Relaxed structures: Cu11Sb3 with Ag on 1 of 22 Cu sites and Pb on 1 of 6 Sb sites

The cell and atoms relaxed within their starting symmetry. The learned potential PET-MAD chose the sites of any additives.

The crystal (AgCu21PbSb5), relaxed in r2SCAN:
28
Lattice="6.4268 0.0738 -0.0035 0.7749 6.3566 -0.0007 1.7955 1.6074 9.9022" pbc="T T T"
Pb 4.48 0.976 0
Ag 4.336 3.993 0.001
Cu 2.375 2.164 1.513
Cu 6.322 2.768 1.543
Cu 3.474 5.983 1.675
Cu 5.93 5.267 1.786
Sb 0.553 0.508 2.872
Sb 4.116 3.671 2.94
Cu 4.296 1.011 3.044
Cu 1.477 4.144 3.035
Cu 2.325 2.082 4.303
Cu 6.228 2.742 4.331
Cu 5.953 5.312 4.323
Cu 3.406 5.865 4.368
Cu 4.429 1.127 5.537
Cu 7.756 6.924 5.547
Cu 4.119 3.681 5.626
Cu 1.6 4.263 5.563
Cu 6.111 2.623 6.843
Cu 3.261 5.743 6.878
Sb 2.35 2.108 7.024
Sb 5.911 5.281 6.965
Cu 7.725 6.873 8.105
Cu 5.28 7.6 8.216
Cu 4.171 3.773 8.386
Cu 8.11 4.365 8.357
Cu 2.784 2.315 9.894
Sb 3.193 5.895 9.899
